Relaxed structures from a DFT study of CCHCHCHCC adsorbed on Rh(211)

They can include metastable forms and reference structures, such as a clean host or a free molecule. Learned potentials proposed many of the starting structures, and made any amorphous part.

A slab (C6H3Rh72), relaxed in rev-vdW-DF2 with the first 36 atoms held:
81
Lattice="10.4379 0 0 -2.0876 10.227 0 0 0 25" pbc="T T F"
Rh 9.394 0.852 6
Rh 7.307 2.557 6
Rh 5.219 4.261 6
Rh 3.131 5.966 6
Rh 1.044 7.67 6
Rh -1.044 9.375 6
Rh 3.479 0 6.778
Rh 1.392 1.704 6.778
Rh -0.696 3.409 6.778
Rh 7.654 5.114 6.778
Rh 5.567 6.818 6.778
Rh 3.479 8.523 6.778
Rh 5.915 0.852 7.556
Rh 3.827 2.557 7.556
Rh 1.74 4.261 7.556
Rh -0.348 5.966 7.556
Rh 8.002 7.67 7.556
Rh 5.915 9.375 7.556
Rh 0 0 8.334
Rh 8.35 1.704 8.334
Rh 6.263 3.409 8.334
Rh 4.175 5.114 8.334
Rh 2.088 6.818 8.334
Rh 0 8.523 8.334
Rh 2.436 0.852 9.112
Rh 0.348 2.557 9.112
Rh 8.698 4.261 9.112
Rh 6.611 5.966 9.112
Rh 4.523 7.67 9.112
Rh 2.436 9.375 9.112
Rh 6.959 0 9.89
Rh 4.871 1.704 9.89
Rh 2.783 3.409 9.89
Rh 0.696 5.114 9.89
Rh -1.392 6.818 9.89
Rh 6.959 8.523 9.89
Rh 9.386 0.836 10.643
Rh 7.301 2.55 10.638
Rh 5.205 4.25 10.643
Rh 1.042 7.668 10.646
Rh 3.115 5.954 10.654
Rh -1.052 9.357 10.654
Rh 1.371 1.682 11.395
Rh 9.716 3.394 11.433
Rh 7.645 5.085 11.433
Rh 5.549 6.793 11.395
Rh 3.462 8.5 11.4
Rh 1.373 10.206 11.4
Rh 5.901 0.836 12.15
Rh 3.825 2.553 12.18
Rh 1.729 4.26 12.171
Rh -0.355 5.957 12.185
Rh 8.003 7.659 12.171
Rh 5.911 9.372 12.18
Rh 8.366 1.702 13.036
Rh 6.258 3.424 13.037
Rh 4.167 5.101 13.024
Rh 2.084 6.825 13.036
Rh 0.007 8.52 13.036
Rh 8.34 10.217 13.024
Rh 2.424 0.832 13.69
Rh 0.389 2.514 13.7
Rh 6.56 5.997 13.7
Rh 4.506 7.655 13.69
Rh 2.431 9.369 13.71
Rh 8.649 4.201 13.966
Rh 6.938 0.001 14.442
Rh 4.877 1.685 14.442
Rh 2.761 3.35 14.418
Rh 6.906 8.489 14.418
Rh 0.753 5.083 14.481
Rh 9.006 6.867 14.481
C 6.955 2.126 14.57
C 7.7 3.034 15.354
C -0.963 5.212 15.478
C 7.784 3.127 16.735
C 9.347 5.045 16.869
H 7.197 2.404 17.311
C 8.551 4.062 17.448
H -0.531 5.729 17.515
H 8.519 4.015 18.539

A slab (C6H3Rh72), relaxed in rev-vdW-DF2 with the first 36 atoms held:
81
Lattice="10.4379 0 0 -2.0876 10.227 0 0 0 25" pbc="T T F"
Rh 9.394 0.852 6
Rh 7.307 2.557 6
Rh 5.219 4.261 6
Rh 3.131 5.966 6
Rh 1.044 7.67 6
Rh -1.044 9.375 6
Rh 3.479 0 6.778
Rh 1.392 1.704 6.778
Rh -0.696 3.409 6.778
Rh 7.654 5.114 6.778
Rh 5.567 6.818 6.778
Rh 3.479 8.523 6.778
Rh 5.915 0.852 7.556
Rh 3.827 2.557 7.556
Rh 1.74 4.261 7.556
Rh -0.348 5.966 7.556
Rh 8.002 7.67 7.556
Rh 5.915 9.375 7.556
Rh 0 0 8.334
Rh 8.35 1.704 8.334
Rh 6.263 3.409 8.334
Rh 4.175 5.114 8.334
Rh 2.088 6.818 8.334
Rh 0 8.523 8.334
Rh 2.436 0.852 9.112
Rh 0.348 2.557 9.112
Rh 8.698 4.261 9.112
Rh 6.611 5.966 9.112
Rh 4.523 7.67 9.112
Rh 2.436 9.375 9.112
Rh 6.959 0 9.89
Rh 4.871 1.704 9.89
Rh 2.783 3.409 9.89
Rh 0.696 5.114 9.89
Rh -1.392 6.818 9.89
Rh 6.959 8.523 9.89
Rh 9.385 0.835 10.636
Rh 7.292 2.55 10.634
Rh 5.195 4.254 10.624
Rh 3.129 5.965 10.637
Rh 1.046 7.663 10.636
Rh -1.039 9.343 10.624
Rh 1.377 1.684 11.405
Rh 9.727 3.389 11.427
Rh 7.64 5.094 11.417
Rh 5.548 6.794 11.406
Rh 3.467 8.506 11.402
Rh 1.378 10.207 11.404
Rh 5.918 0.84 12.19
Rh 3.838 2.563 12.18
Rh 1.744 4.274 12.171
Rh -0.35 5.956 12.18
Rh 7.996 7.683 12.195
Rh 5.894 9.365 12.188
Rh 6.246 3.428 13.006
Rh 4.182 5.103 13.02
Rh 2.082 6.805 13.031
Rh 0.01 8.52 13.029
Rh -2.054 10.187 12.992
Rh 8.386 1.661 13.136
Rh 2.483 0.835 13.706
Rh 6.595 6.017 13.726
Rh 4.51 7.63 13.692
Rh 2.397 9.334 13.691
Rh 0.4 2.526 13.842
Rh 8.648 4.268 13.886
Rh 2.776 3.366 14.419
Rh 0.655 5.06 14.412
Rh 9.022 6.793 14.417
C 9.743 1.019 14.51
Rh 4.864 1.746 14.495
C 7.416 2.827 14.522
Rh 6.945 8.558 14.486
Rh 4.729 10.114 14.543
C 6.735 1.92 15.35
C 9.496 0.209 15.678
H 8.307 10.11 16.223
C 8.262 0.149 16.426
C 7.078 0.956 16.37
H 6.342 0.765 17.156
H 6.197 9.681 17.271

A slab (C6H3Rh72), relaxed in rev-vdW-DF2 with the first 36 atoms held:
81
Lattice="10.4379 0 0 -2.0876 10.227 0 0 0 25" pbc="T T F"
Rh 9.394 0.852 6
Rh 7.307 2.557 6
Rh 5.219 4.261 6
Rh 3.131 5.966 6
Rh 1.044 7.67 6
Rh -1.044 9.375 6
Rh 3.479 0 6.778
Rh 1.392 1.704 6.778
Rh -0.696 3.409 6.778
Rh 7.654 5.114 6.778
Rh 5.567 6.818 6.778
Rh 3.479 8.523 6.778
Rh 5.915 0.852 7.556
Rh 3.827 2.557 7.556
Rh 1.74 4.261 7.556
Rh -0.348 5.966 7.556
Rh 8.002 7.67 7.556
Rh 5.915 9.375 7.556
Rh 0 0 8.334
Rh 8.35 1.704 8.334
Rh 6.263 3.409 8.334
Rh 4.175 5.114 8.334
Rh 2.088 6.818 8.334
Rh 0 8.523 8.334
Rh 2.436 0.852 9.112
Rh 0.348 2.557 9.112
Rh 8.698 4.261 9.112
Rh 6.611 5.966 9.112
Rh 4.523 7.67 9.112
Rh 2.436 9.375 9.112
Rh 6.959 0 9.89
Rh 4.871 1.704 9.89
Rh 2.783 3.409 9.89
Rh 0.696 5.114 9.89
Rh -1.392 6.818 9.89
Rh 6.959 8.523 9.89
Rh 9.4 0.85 10.629
Rh 7.311 2.536 10.63
Rh 5.203 4.248 10.64
Rh 3.113 5.957 10.647
Rh 1.034 7.666 10.644
Rh -1.048 9.369 10.644
Rh 1.37 1.684 11.409
Rh 9.712 3.396 11.418
Rh 7.645 5.106 11.396
Rh 5.554 6.797 11.422
Rh 3.464 8.503 11.414
Rh 1.375 10.207 11.401
Rh 5.917 0.851 12.187
Rh 3.818 2.541 12.188
Rh 1.717 4.249 12.193
Rh -0.343 5.975 12.178
Rh 8.008 7.664 12.171
Rh 5.926 9.367 12.166
Rh 6.243 3.362 12.936
Rh 8.368 1.66 12.996
Rh 4.205 5.099 13.021
Rh 0.004 8.52 13.038
Rh 8.349 10.21 13.033
Rh 2.038 6.838 13.106
Rh 2.429 0.834 13.693
Rh 0.309 2.522 13.713
Rh 2.411 9.452 13.727
Rh 8.687 4.21 13.814
Rh 6.614 5.964 13.835
Rh 4.514 7.713 13.832
Rh 0.586 5.035 14.444
Rh -1.381 6.818 14.428
Rh 6.937 8.486 14.414
Rh 4.853 10.206 14.415
Rh 4.913 1.75 14.544
Rh 2.664 3.301 14.534
C 3.312 6.308 14.531
C 6.865 4.167 14.655
C 3.657 5.074 15.039
C 6.297 3.258 15.623
H 7.037 2.618 16.12
C 3.9 4.189 16.109
C 4.991 3.235 16.222
H 3.319 4.35 17.026
H 4.925 2.617 17.124

A slab (C6H3Rh72), relaxed in rev-vdW-DF2 with the first 36 atoms held:
81
Lattice="10.4379 0 0 -2.0876 10.227 0 0 0 25" pbc="T T F"
Rh 9.394 0.852 6
Rh 7.307 2.557 6
Rh 5.219 4.261 6
Rh 3.131 5.966 6
Rh 1.044 7.67 6
Rh -1.044 9.375 6
Rh 3.479 0 6.778
Rh 1.392 1.704 6.778
Rh -0.696 3.409 6.778
Rh 7.654 5.114 6.778
Rh 5.567 6.818 6.778
Rh 3.479 8.523 6.778
Rh 5.915 0.852 7.556
Rh 3.827 2.557 7.556
Rh 1.74 4.261 7.556
Rh -0.348 5.966 7.556
Rh 8.002 7.67 7.556
Rh 5.915 9.375 7.556
Rh 0 0 8.334
Rh 8.35 1.704 8.334
Rh 6.263 3.409 8.334
Rh 4.175 5.114 8.334
Rh 2.088 6.818 8.334
Rh 0 8.523 8.334
Rh 2.436 0.852 9.112
Rh 0.348 2.557 9.112
Rh 8.698 4.261 9.112
Rh 6.611 5.966 9.112
Rh 4.523 7.67 9.112
Rh 2.436 9.375 9.112
Rh 6.959 0 9.89
Rh 4.871 1.704 9.89
Rh 2.783 3.409 9.89
Rh 0.696 5.114 9.89
Rh -1.392 6.818 9.89
Rh 6.959 8.523 9.89
Rh 9.394 0.854 10.643
Rh 5.218 4.247 10.648
Rh 3.123 5.96 10.634
Rh 1.029 7.653 10.647
Rh 7.299 2.545 10.659
Rh -1.052 9.364 10.65
Rh 1.38 1.687 11.396
Rh 9.718 3.391 11.408
Rh 5.56 6.81 11.414
Rh 3.461 8.498 11.415
Rh 1.372 10.199 11.393
Rh 7.616 5.105 11.458
Rh 1.724 4.244 12.149
Rh 5.92 0.838 12.177
Rh 3.832 2.541 12.177
Rh -0.348 5.956 12.189
Rh 7.993 7.644 12.19
Rh 5.917 9.385 12.165
Rh -0.004 0.016 13.009
Rh 8.354 1.698 13.043
Rh 6.26 3.377 13.015
Rh 4.187 5.105 12.994
Rh -0.02 8.508 13.029
Rh 2.072 6.832 13.064
Rh 2.412 0.816 13.687
Rh 0.339 2.541 13.711
Rh 8.708 4.234 13.714
Rh 2.382 9.397 13.693
Rh 4.468 7.664 13.802
Rh 6.635 5.891 13.99
Rh 4.819 1.652 14.421
Rh 2.746 3.358 14.432
Rh -1.338 6.734 14.437
Rh 6.922 0.02 14.513
Rh 0.739 5.089 14.474
Rh 7.096 8.529 14.452
C 2.782 5.456 14.623
C 4.051 6.015 14.921
C 5.303 8.555 15.377
C 5.212 5.532 15.653
H 5.201 4.486 15.983
C 6.212 6.383 16.21
C 6.132 7.836 16.284
H 6.937 5.906 16.875
H 6.596 8.328 17.146

A slab (C6H3Rh72), relaxed in rev-vdW-DF2 with the first 36 atoms held:
81
Lattice="10.4379 0 0 -2.0876 10.227 0 0 0 25" pbc="T T F"
Rh 9.394 0.852 6
Rh 7.307 2.557 6
Rh 5.219 4.261 6
Rh 3.131 5.966 6
Rh 1.044 7.67 6
Rh -1.044 9.375 6
Rh 3.479 0 6.778
Rh 1.392 1.704 6.778
Rh -0.696 3.409 6.778
Rh 7.654 5.114 6.778
Rh 5.567 6.818 6.778
Rh 3.479 8.523 6.778
Rh 5.915 0.852 7.556
Rh 3.827 2.557 7.556
Rh 1.74 4.261 7.556
Rh -0.348 5.966 7.556
Rh 8.002 7.67 7.556
Rh 5.915 9.375 7.556
Rh 0 0 8.334
Rh 8.35 1.704 8.334
Rh 6.263 3.409 8.334
Rh 4.175 5.114 8.334
Rh 2.088 6.818 8.334
Rh 0 8.523 8.334
Rh 2.436 0.852 9.112
Rh 0.348 2.557 9.112
Rh 8.698 4.261 9.112
Rh 6.611 5.966 9.112
Rh 4.523 7.67 9.112
Rh 2.436 9.375 9.112
Rh 6.959 0 9.89
Rh 4.871 1.704 9.89
Rh 2.783 3.409 9.89
Rh 0.696 5.114 9.89
Rh -1.392 6.818 9.89
Rh 6.959 8.523 9.89
Rh 7.303 2.537 10.635
Rh 5.213 4.256 10.64
Rh 3.108 5.956 10.639
Rh -1.042 9.376 10.643
Rh 9.388 0.835 10.655
Rh 1.027 7.658 10.654
Rh 1.385 1.684 11.42
Rh 9.728 3.381 11.398
Rh 7.639 5.103 11.401
Rh 5.555 6.801 11.408
Rh 3.45 8.501 11.401
Rh 1.38 10.213 11.407
Rh 5.903 0.863 12.179
Rh 3.823 2.544 12.166
Rh 1.753 4.255 12.205
Rh -0.347 5.966 12.186
Rh 7.997 7.671 12.175
Rh 5.911 9.376 12.179
Rh 8.333 1.701 13.02
Rh 6.285 3.392 13.034
Rh 4.157 5.138 13.034
Rh 2.085 6.806 13.023
Rh -0.004 8.511 13.046
Rh 8.334 10.223 13.045
Rh 0.31 2.559 13.684
Rh 8.725 4.255 13.707
Rh 4.506 7.712 13.715
Rh 2.436 9.345 13.69
Rh 2.357 0.767 13.777
Rh 6.591 5.95 13.847
Rh 0.646 5.086 14.435
Rh 9.006 6.775 14.417
Rh 6.915 8.485 14.415
Rh 4.823 10.209 14.426
Rh 4.859 1.679 14.539
C 5.415 4.485 14.501
Rh 2.752 3.45 14.554
C 3.046 1.601 15.393
C 4.684 3.715 15.411
C 2.586 2.342 16.525
C 4.655 3.588 16.842
H 1.583 2.137 16.909
C 3.566 2.971 17.4
H 5.471 3.995 17.445
H 3.431 2.927 18.483
